Relaxed surfaces of Mg4VO5 (I4/m)

Miller indices refer to the conventional cell with roughly a = 6.8 Å, c = 4.3 Å. A slab's termination, or an adsorbate's site, needn't be the most stable one. Unless it was free, the lattice is the bulk crystal's, which may come from another functional.

A (001) slab with CO added as an adsorbate (1 C, 32 Mg, 41 O and 8 V atoms), relaxed in r2SCAN+U with the first 20 atoms held:
82
Lattice="9.4645 0 0 0 9.4645 0 0 0 20.916" pbc="T T F"
V 4.728 -0.001 5.975
O 9.461 0 5.976
O 6.673 0.961 6.025
O 3.767 1.944 6.024
O 0.959 2.788 6.025
O 7.517 3.769 6.023
O 4.729 4.732 5.976
V 9.461 4.731 5.974
O 1.941 5.693 6.024
O 8.498 6.676 6.023
O 5.69 7.52 6.025
O 2.785 8.502 6.025
Mg 1.886 0.942 6.069
Mg 8.517 1.891 6.07
Mg 5.671 2.84 6.069
Mg 2.837 3.789 6.069
Mg 6.621 5.673 6.069
Mg 3.786 6.622 6.068
Mg 0.938 7.573 6.069
Mg 7.57 8.521 6.069
O 4.729 0 8.111
V 9.462 -0.001 8.149
Mg 6.624 0.943 8.142
Mg 3.783 1.895 8.141
Mg 0.943 2.834 8.142
Mg 7.565 3.786 8.14
V 4.729 4.733 8.149
O 9.462 4.731 8.108
Mg 1.894 5.678 8.141
Mg 8.518 6.628 8.143
Mg 5.674 7.567 8.141
Mg 2.833 8.519 8.142
O 1.934 0.953 8.161
O 8.507 1.936 8.16
O 5.684 2.796 8.159
O 2.793 3.777 8.16
O 6.666 5.686 8.159
O 3.774 6.669 8.161
O 0.952 7.528 8.161
O 7.525 8.509 8.16
Mg 1.897 0.939 10.281
O 6.667 0.953 10.256
O 3.777 1.936 10.258
Mg 8.517 1.896 10.273
O 0.953 2.795 10.257
Mg 5.675 2.836 10.273
Mg 2.834 3.787 10.272
O 7.526 3.777 10.255
O 4.731 4.732 10.31
V 9.462 4.731 10.266
O 1.934 5.685 10.257
Mg 6.626 5.676 10.273
Mg 3.78 6.636 10.281
O 8.508 6.667 10.257
O 5.686 7.527 10.256
Mg 0.949 7.572 10.281
O 2.795 8.509 10.264
Mg 7.568 8.518 10.273
V 4.726 9.461 10.271
O 9.463 9.463 10.309
Mg 6.623 0.943 12.345
Mg 3.787 1.896 12.34
Mg 0.942 2.839 12.347
Mg 7.573 3.787 12.346
Mg 1.886 5.669 12.34
Mg 8.522 6.619 12.347
Mg 5.682 7.57 12.335
O 4.742 0.003 12.445
V 9.463 -0.001 12.441
O 1.94 0.973 12.394
O 8.501 1.942 12.392
O 5.694 2.788 12.393
O 2.788 3.773 12.392
V 4.733 4.73 12.442
O 9.461 4.728 12.439
O 6.676 5.693 12.392
O 3.775 6.671 12.394
O 0.953 7.513 12.396
Mg 2.824 8.526 12.409
O 7.521 8.502 12.391
C 3.232 8.403 14.782
O 3.784 8.251 15.754

A (001) slab with CO added as an adsorbate (1 C, 32 Mg, 41 O and 8 V atoms), relaxed in r2SCAN+U with the first 20 atoms held:
82
Lattice="9.4645 0 0 0 9.4645 0 0 0 20.916" pbc="T T F"
V 4.728 -0.001 5.975
O 9.461 0 5.976
O 6.673 0.961 6.025
O 3.767 1.944 6.024
O 0.959 2.788 6.025
O 7.517 3.769 6.023
O 4.729 4.732 5.976
V 9.461 4.731 5.974
O 1.941 5.693 6.024
O 8.498 6.676 6.023
O 5.69 7.52 6.025
O 2.785 8.502 6.025
Mg 1.886 0.942 6.069
Mg 8.517 1.891 6.07
Mg 5.671 2.84 6.069
Mg 2.837 3.789 6.069
Mg 6.621 5.673 6.069
Mg 3.786 6.622 6.068
Mg 0.938 7.573 6.069
Mg 7.57 8.521 6.069
O 4.729 -0.001 8.106
Mg 6.624 0.945 8.141
Mg 3.783 1.895 8.141
Mg 0.942 2.836 8.141
Mg 7.565 3.786 8.141
V 4.729 4.732 8.147
O 9.461 4.732 8.106
Mg 1.892 5.677 8.141
Mg 8.515 6.627 8.14
Mg 5.674 7.568 8.141
Mg 2.833 8.518 8.14
V 9.461 -0.001 8.157
O 1.931 0.953 8.16
O 8.507 1.934 8.16
O 5.683 2.796 8.158
O 2.793 3.777 8.158
O 6.665 5.686 8.158
O 3.774 6.667 8.158
O 0.949 7.529 8.16
O 7.527 8.51 8.16
V 4.729 -0.001 10.263
O 9.462 -0.001 10.348
Mg 1.887 0.942 10.276
O 6.663 0.955 10.251
O 3.774 1.935 10.255
Mg 8.518 1.89 10.276
O 0.952 2.797 10.251
Mg 5.675 2.835 10.272
Mg 2.833 3.786 10.272
O 7.525 3.778 10.254
O 4.729 4.731 10.307
V 9.461 4.732 10.263
O 1.933 5.686 10.255
Mg 6.625 5.677 10.272
Mg 3.783 6.627 10.272
O 8.505 6.666 10.251
O 5.683 7.527 10.254
Mg 0.939 7.573 10.276
O 2.794 8.508 10.251
Mg 7.57 8.521 10.275
Mg 6.62 0.942 12.34
Mg 3.786 1.89 12.343
Mg 0.939 2.841 12.339
Mg 7.57 3.789 12.343
Mg 1.887 5.674 12.343
Mg 8.518 6.622 12.34
Mg 5.671 7.573 12.343
Mg 2.838 8.521 12.338
O 4.729 -0.001 12.435
O 1.931 0.955 12.371
O 8.505 1.934 12.37
O 5.694 2.787 12.389
O 2.784 3.766 12.388
V 4.729 4.731 12.44
O 9.461 4.732 12.435
O 6.673 5.696 12.388
O 3.764 6.675 12.388
O 0.953 7.529 12.371
O 7.526 8.507 12.37
V 9.461 9.463 12.548
C 0.011 9.46 14.639
O 0.031 9.456 15.777

A (001) slab with H2O added as an adsorbate (2 H, 32 Mg, 41 O and 8 V atoms), relaxed in r2SCAN+U with the first 20 atoms held:
83
Lattice="9.4645 0 0 0 9.4645 0 0 0 20.916" pbc="T T F"
V 4.728 -0.001 5.975
O 9.461 0 5.976
O 6.673 0.961 6.025
O 3.767 1.944 6.024
O 0.959 2.788 6.025
O 7.517 3.769 6.023
O 4.729 4.732 5.976
V 9.461 4.731 5.974
O 1.941 5.693 6.024
O 8.498 6.676 6.023
O 5.69 7.52 6.025
O 2.785 8.502 6.025
Mg 1.886 0.942 6.069
Mg 8.517 1.891 6.07
Mg 5.671 2.84 6.069
Mg 2.837 3.789 6.069
Mg 6.621 5.673 6.069
Mg 3.786 6.622 6.068
Mg 0.938 7.573 6.069
Mg 7.57 8.521 6.069
Mg 6.625 0.945 8.141
Mg 3.783 1.895 8.141
Mg 0.942 2.835 8.142
Mg 7.565 3.786 8.141
V 4.728 4.731 8.148
O 9.462 4.733 8.108
Mg 1.891 5.678 8.142
Mg 8.516 6.628 8.141
Mg 5.674 7.568 8.141
Mg 2.831 8.519 8.14
O 4.728 9.463 8.108
V 9.461 0 8.151
O 1.933 0.953 8.161
O 8.507 1.936 8.159
O 5.683 2.795 8.158
O 2.792 3.778 8.161
O 6.666 5.686 8.159
O 3.772 6.667 8.16
O 0.951 7.528 8.161
O 7.525 8.508 8.16
O 9.461 0.002 10.311
Mg 1.887 0.944 10.28
O 6.663 0.955 10.253
O 3.775 1.934 10.255
Mg 8.516 1.892 10.278
O 0.954 2.796 10.257
Mg 5.676 2.833 10.274
Mg 2.832 3.783 10.274
O 7.524 3.779 10.252
O 4.726 4.73 10.307
V 9.461 4.731 10.268
O 1.93 5.692 10.264
Mg 6.623 5.675 10.271
Mg 3.785 6.624 10.272
O 8.514 6.669 10.262
O 5.681 7.524 10.252
Mg 0.938 7.574 10.278
O 2.789 8.506 10.261
Mg 7.569 8.522 10.278
V 4.731 9.463 10.264
Mg 3.792 1.892 12.343
Mg 0.934 2.835 12.347
Mg 7.568 3.785 12.345
Mg 1.894 5.658 12.348
Mg 8.5 6.616 12.346
Mg 5.677 7.571 12.344
Mg 2.865 8.529 12.329
Mg 6.629 0.937 12.351
O 1.955 0.958 12.399
O 8.495 1.955 12.38
O 5.689 2.786 12.39
O 2.784 3.767 12.393
V 4.73 4.729 12.44
O 9.461 4.733 12.439
O 6.669 5.687 12.387
O 3.77 6.675 12.392
O 7.51 8.49 12.371
O 4.734 9.463 12.436
V 9.453 0.005 12.491
O 0.97 7.505 12.459
H 0.738 8.146 14.19
O 0.32 8.9 14.673
H 1.048 9.422 15.025

A (001) slab with H2O added as an adsorbate (2 H, 32 Mg, 41 O and 8 V atoms), relaxed in r2SCAN+U with the first 20 atoms held:
83
Lattice="9.4645 0 0 0 9.4645 0 0 0 20.916" pbc="T T F"
V 4.728 -0.001 5.975
O 9.461 0 5.976
O 6.673 0.961 6.025
O 3.767 1.944 6.024
O 0.959 2.788 6.025
O 7.517 3.769 6.023
O 4.729 4.732 5.976
V 9.461 4.731 5.974
O 1.941 5.693 6.024
O 8.498 6.676 6.023
O 5.69 7.52 6.025
O 2.785 8.502 6.025
Mg 1.886 0.942 6.069
Mg 8.517 1.891 6.07
Mg 5.671 2.84 6.069
Mg 2.837 3.789 6.069
Mg 6.621 5.673 6.069
Mg 3.786 6.622 6.068
Mg 0.938 7.573 6.069
Mg 7.57 8.521 6.069
V 9.461 -0.001 8.148
Mg 6.623 0.944 8.142
Mg 3.784 1.894 8.142
Mg 0.943 2.835 8.141
Mg 7.565 3.786 8.138
V 4.728 4.733 8.148
O 9.461 4.732 8.105
Mg 1.893 5.678 8.14
Mg 8.516 6.628 8.14
Mg 5.672 7.568 8.141
Mg 2.833 8.519 8.146
O 4.727 9.463 8.118
O 1.934 0.952 8.161
O 8.505 1.935 8.158
O 5.683 2.795 8.158
O 2.793 3.777 8.158
O 6.664 5.687 8.158
O 3.774 6.669 8.161
O 0.952 7.528 8.16
O 7.524 8.51 8.158
O 0.951 2.798 10.248
Mg 1.894 0.94 10.28
O 6.663 0.953 10.256
O 3.779 1.936 10.257
Mg 8.518 1.896 10.27
Mg 5.676 2.836 10.272
Mg 2.832 3.788 10.268
O 7.525 3.776 10.252
O 4.73 4.733 10.304
V 9.46 4.731 10.262
O 1.933 5.685 10.254
Mg 6.626 5.674 10.267
Mg 3.777 6.635 10.283
O 8.503 6.666 10.25
O 5.683 7.53 10.257
Mg 0.943 7.569 10.277
O 2.793 8.508 10.276
Mg 7.569 8.52 10.271
V 4.724 9.463 10.283
O 9.458 9.463 10.305
Mg 6.64 0.952 12.346
Mg 3.777 1.91 12.338
Mg 0.938 2.837 12.341
Mg 7.573 3.79 12.343
Mg 1.883 5.665 12.339
Mg 8.522 6.62 12.343
Mg 5.69 7.556 12.323
V 9.462 0.001 12.44
O 1.933 0.98 12.365
O 8.499 1.944 12.386
O 5.694 2.791 12.387
O 2.785 3.774 12.385
V 4.732 4.729 12.434
O 9.46 4.726 12.433
O 6.676 5.692 12.386
O 3.776 6.666 12.397
O 0.939 7.506 12.383
Mg 2.773 8.507 12.441
O 7.52 8.499 12.387
O 4.768 0.018 12.486
H 4.115 9.093 14.056
O 3.333 8.731 14.557
H 3.598 7.847 14.827

A (001) slab (32 Mg, 40 O and 8 V atoms), relaxed in r2SCAN+U with the first 20 atoms held:
80
Lattice="9.4645 0 0 0 9.4645 0 0 0 20.916" pbc="T T F"
V 4.728 -0.001 5.975
O 9.461 0 5.976
O 6.673 0.961 6.025
O 3.767 1.944 6.024
O 0.959 2.788 6.025
O 7.517 3.769 6.023
O 4.729 4.732 5.976
V 9.461 4.731 5.974
O 1.941 5.693 6.024
O 8.498 6.676 6.023
O 5.69 7.52 6.025
O 2.785 8.502 6.025
Mg 1.886 0.942 6.069
Mg 8.517 1.891 6.07
Mg 5.671 2.84 6.069
Mg 2.837 3.789 6.069
Mg 6.621 5.673 6.069
Mg 3.786 6.622 6.068
Mg 0.938 7.573 6.069
Mg 7.57 8.521 6.069
O 4.728 -0.001 8.108
V 9.461 -0.001 8.149
Mg 6.625 0.944 8.141
Mg 3.783 1.895 8.141
Mg 0.942 2.836 8.141
Mg 7.565 3.786 8.142
V 4.729 4.732 8.149
O 9.461 4.732 8.108
Mg 1.892 5.677 8.141
Mg 8.515 6.628 8.141
Mg 5.674 7.568 8.141
Mg 2.833 8.519 8.141
O 1.933 0.954 8.16
O 8.506 1.936 8.16
O 5.683 2.795 8.159
O 2.792 3.777 8.16
O 6.665 5.686 8.16
O 3.774 6.668 8.16
O 0.951 7.528 8.159
O 7.525 8.509 8.16
V 4.729 -0.001 10.267
O 9.46 0 10.308
Mg 1.892 0.945 10.275
O 6.664 0.954 10.256
O 3.774 1.935 10.257
Mg 8.515 1.895 10.276
O 0.951 2.795 10.257
Mg 5.674 2.835 10.275
Mg 2.832 3.786 10.275
O 7.524 3.777 10.257
O 4.728 4.731 10.308
V 9.461 4.731 10.267
O 1.932 5.686 10.257
Mg 6.624 5.676 10.275
Mg 3.783 6.627 10.275
O 8.507 6.668 10.257
O 5.683 7.527 10.256
Mg 0.941 7.568 10.274
O 2.792 8.509 10.258
Mg 7.565 8.519 10.276
Mg 6.621 0.941 12.348
Mg 3.787 1.891 12.348
Mg 0.938 2.84 12.348
Mg 7.569 3.789 12.348
Mg 1.887 5.674 12.348
Mg 8.518 6.622 12.347
Mg 5.671 7.572 12.348
Mg 2.839 8.521 12.347
O 1.94 0.961 12.392
O 8.498 1.943 12.392
O 5.691 2.787 12.392
O 2.784 3.77 12.392
V 4.728 4.732 12.441
O 9.46 4.731 12.438
O 6.673 5.694 12.392
O 3.767 6.675 12.392
O 0.957 7.52 12.393
O 7.516 8.502 12.392
O 4.728 9.463 12.439
V 9.462 9.462 12.441
